Relaxed point defects in Ga4SnSb2Te (I-42m)

Each is one defect in a periodic cell, named by the atoms that it adds and removes. Nearby atoms may have rearranged, and its site needn't be the most stable one. Unless it was free, the lattice is the bulk crystal's, which may come from another functional.

One interstitial O atom (Ga24OSb12Sn6Te6, charge -1, atomic moments summing to 0.6 μB), relaxed in r2SCAN+rVV10:
49
Lattice="3.0655 -9.1964 -6.1602 3.0655 9.1964 -6.1602 9.1964 -3.0655 6.1602" pbc="T T T"
Sb 6.293 -3.083 -9.263
Sb 9.202 -0.005 -9.206
Ga 4.203 -4.252 -8.152
Ga 7.767 -1.598 -7.664
Ga 4.563 1.661 -7.668
Te 5.997 -6.125 -6.167
Te 6.115 -0.011 -6.155
Sn 3.101 -3.052 -6.122
Sn 9.195 -3.146 -6.146
Sn 9.193 3.087 -6.1
Sn 15.216 -3.223 -5.992
Ga 10.661 -1.582 -4.665
Ga 4.609 4.55 -4.68
Ga 4.536 -7.763 -4.577
Ga 7.583 -4.566 -4.641
Ga 7.695 1.571 -4.585
Ga 4.526 -1.567 -4.529
Ga 10.948 -7.433 -4.373
Ga 13.537 -4.887 -4.364
O 12.243 -6.184 -3.326
Sb 3.107 -6.118 -3.055
Sb 9.03 -6.12 -3.106
Sb 12.296 -2.916 -3.112
Sb 9.187 -0.043 -3.117
Sb 6.063 3.019 -3.107
Sb 6.169 -2.992 -3.034
Sb 3.08 0.03 -2.997
Ga 11.121 -5.002 -1.996
Ga 10.832 1.448 -1.683
Ga 7.541 4.661 -1.681
Ga 4.71 -4.622 -1.55
Ga 10.742 -10.917 -1.456
Ga 7.562 -7.598 -1.512
Ga 1.447 -1.464 -1.499
Ga 7.681 -1.459 -1.424
Ga 4.639 1.523 -1.403
Te 9.201 3.065 -0.281
Te 9.201 -9.178 -0.01
Te 9.271 -3.129 -0.037
Te 3.142 -3.014 -0.007
Sn 12.215 0.029 0.018
Sn 6.305 0.171 0.107
Ga 7.659 -4.59 1.539
Ga 10.767 -1.553 1.546
Ga 10.824 -7.617 1.564
Ga 4.734 -1.367 1.558
Sb 9.243 -6.112 3.038
Sb 6.113 -3.059 3.048
Sb 9.142 -0.201 3.101

One interstitial F atom (FGa24Sb12Sn6Te6, charge -1), relaxed in r2SCAN+rVV10:
49
Lattice="3.0655 -9.1964 -6.1602 3.0655 9.1964 -6.1602 9.1964 -3.0655 6.1602" pbc="T T T"
Sb 6.21 -3.041 -9.279
Ga 4.304 -4.318 -7.965
Ga 7.764 -1.599 -7.704
Ga 4.56 1.609 -7.706
Te 6.09 -6.11 -6.225
Te 6.137 -0.017 -6.164
Sn 9.208 3.047 -6.151
Sn 9.22 -3.093 -6.146
Sn 3.063 3.062 -6.148
Sn 3.077 -3.083 -6.037
Ga 7.681 -4.602 -4.656
Ga 4.605 -7.725 -4.646
Ga 13.887 -4.529 -4.609
Ga 4.582 -1.59 -4.554
Ga 10.689 -1.579 -4.609
Ga 7.719 1.569 -4.589
Ga 4.574 4.525 -4.605
Sb 6.153 -9.21 -3.09
Sb 3.11 -6.17 -3.086
Sb 9.156 -6.171 -3.142
Sb 6.181 -3.082 -3.089
Sb 12.316 -3.01 -3.116
Sb 3.085 0.009 -3.099
Sb 9.207 -0.016 -3.076
Sb 6.136 3.045 -3.072
Sb 12.26 3.054 -3.087
F 12.266 -6.142 -2.977
Ga 11.018 -4.894 -1.774
Ga 10.809 -10.817 -1.585
Ga 7.612 -7.614 -1.564
Ga 4.689 -4.668 -1.576
Ga 1.505 -1.489 -1.587
Ga 10.784 1.481 -1.55
Ga 7.628 4.637 -1.564
Ga 7.652 -1.526 -1.525
Ga 4.626 1.49 -1.523
Te 9.237 -3.133 -0.06
Te 9.217 -9.205 -0.026
Te 3.086 -3.088 -0.025
Sn 0.037 -0.01 -0.028
Sn 6.135 -0.022 -0.048
Te 9.211 3.065 -0.012
Ga 7.644 -4.641 1.524
Ga 4.673 -1.49 1.544
Ga 10.755 -1.546 1.505
Ga 7.594 1.448 1.523
Ga 10.778 -7.657 1.606
Sb 9.172 -0.067 2.999
Sb 6.144 -3.092 3.059

One interstitial F atom (FGa64Sb32Sn16Te16, charge +1), loosely relaxed in r2SCAN+rVV10:
129
Lattice="12.2619 12.2619 0 -12.2619 12.2619 0 0 12.2619 12.3203" pbc="T T T"
Te 3.034 3.064 0.021
Sn -0.005 6.136 0.005
Sn 6.117 6.146 0.017
Te 3.065 9.187 0
Sn -6.127 12.256 0.007
Sn 0.01 12.268 0.001
Te 3.088 15.3 -0.001
Ga -1.435 22.901 1.421
Ga -1.51 4.651 1.533
Ga -4.652 7.61 1.537
Ga -7.599 10.762 1.547
Ga -1.474 10.786 1.546
Ga 7.638 13.72 1.522
Ga 4.694 16.88 1.544
Ga 1.513 19.813 1.532
Ga 1.477 7.602 1.56
Ga 4.652 10.782 1.555
Ga -10.778 13.717 1.55
Ga -4.651 13.729 1.562
Ga 1.486 13.733 1.563
Ga -7.608 16.905 1.563
Ga -1.474 16.906 1.554
Ga -4.663 19.862 1.583
Sb -3.064 24.336 2.907
Sb 0.026 21.4 3.041
Sb 0.032 3.102 3.059
Sb -3.062 6.151 3.069
Sb 0.011 9.203 3.07
Sb 6.129 9.206 3.089
Sb -9.182 12.254 3.07
Sb -3.062 12.253 3.077
Sb 3.075 12.264 3.082
Sb -6.121 15.323 3.078
Sb 0.002 15.319 3.075
Sb 6.167 15.286 3.077
Sb 3.089 18.347 3.063
Sb -9.194 18.393 3.08
Sb -3.062 18.384 3.08
Sb 6.133 21.441 3.075
Ga -1.244 25.666 4.214
Ga 1.626 22.876 4.545
Ga -1.576 7.728 4.593
Ga -4.538 10.653 4.586
Ga 1.599 10.669 4.596
Ga -7.699 13.833 4.598
Ga -1.582 13.839 4.601
Ga 4.556 13.844 4.611
Ga -10.635 16.797 4.624
Ga -4.533 16.793 4.603
Ga 1.593 16.784 4.591
Ga 7.65 16.886 4.556
Ga -7.712 19.973 4.607
Ga -1.572 19.962 4.596
Ga 4.524 19.971 4.581
Ga -4.522 22.912 4.612
F -2.603 26.322 5.397
Te -12.225 18.404 6.146
Sn 3.069 21.437 6.149
Sn -3.062 9.189 6.154
Sn 3.089 9.214 6.154
Te 0.007 12.243 6.155
Sn -9.158 15.319 6.161
Sn -3.057 15.319 6.157
Sn 3.07 15.323 6.156
Te -6.122 18.379 6.157
Te 0.009 18.371 6.153
Te 6.086 18.401 6.172
Sn -3.052 21.435 6.156
Te 0.074 24.433 6.167
Te -6.086 24.549 6.163
Te 6.141 24.497 6.15
Sn 8.861 15.662 6.5
Ga -1.582 10.657 7.711
Ga -4.533 13.832 7.705
Ga 1.592 13.837 7.707
Ga -7.698 16.801 7.725
Ga -1.579 16.788 7.716
Ga 4.5 16.805 7.743
Ga -10.636 19.993 7.718
Ga -4.537 19.969 7.714
Ga 1.561 19.993 7.708
Ga 7.722 19.974 7.709
Ga -7.681 22.942 7.704
Ga -1.619 22.926 7.723
Ga 4.548 22.915 7.701
Ga 1.636 26.102 7.71
Ga -1.465 29.104 7.753
Ga -4.697 26.145 7.886
Sb -6.117 15.313 9.233
Sb 0.009 15.316 9.235
Sb -9.179 18.388 9.237
Sb -3.054 18.384 9.231
Sb 3.038 18.413 9.244
Sb 6.129 21.444 9.233
Sb -6.116 21.458 9.233
Sb -0.016 21.471 9.244
Sb -9.19 24.505 9.223
Sb 3.081 24.5 9.237
Sb 9.2 24.504 9.231
Sb -3.073 24.553 9.232
Sb 0.038 27.552 9.246
Sb -3.07 30.628 9.232
Sb 0.002 33.701 9.231
Sb 6.006 15.36 9.371
Ga -1.463 13.71 10.741
Ga -4.645 16.906 10.749
Ga -10.765 23.019 10.744
Ga 4.666 25.987 10.749
Ga -1.461 32.083 10.734
Ga 1.463 16.917 10.762
Ga -7.588 19.861 10.752
Ga -1.481 19.864 10.758
Ga 4.648 19.863 10.759
Ga 1.477 23.045 10.765
Ga 7.604 23.031 10.752
Ga -4.653 23.054 10.753
Ga -7.683 25.964 10.83
Ga -1.478 25.996 10.769
Ga -4.661 29.183 10.799
Ga 1.509 29.158 10.762
Te -3.052 15.302 12.299
Sn -6.116 18.383 12.309
Te -9.183 21.432 12.309
Te -3.064 21.459 12.309
Sn -12.241 24.503 12.295
Sn 6.132 24.512 12.313
Te -3.065 27.578 12.319
Sn 0.011 30.622 12.305
Te -3.082 33.636 12.258
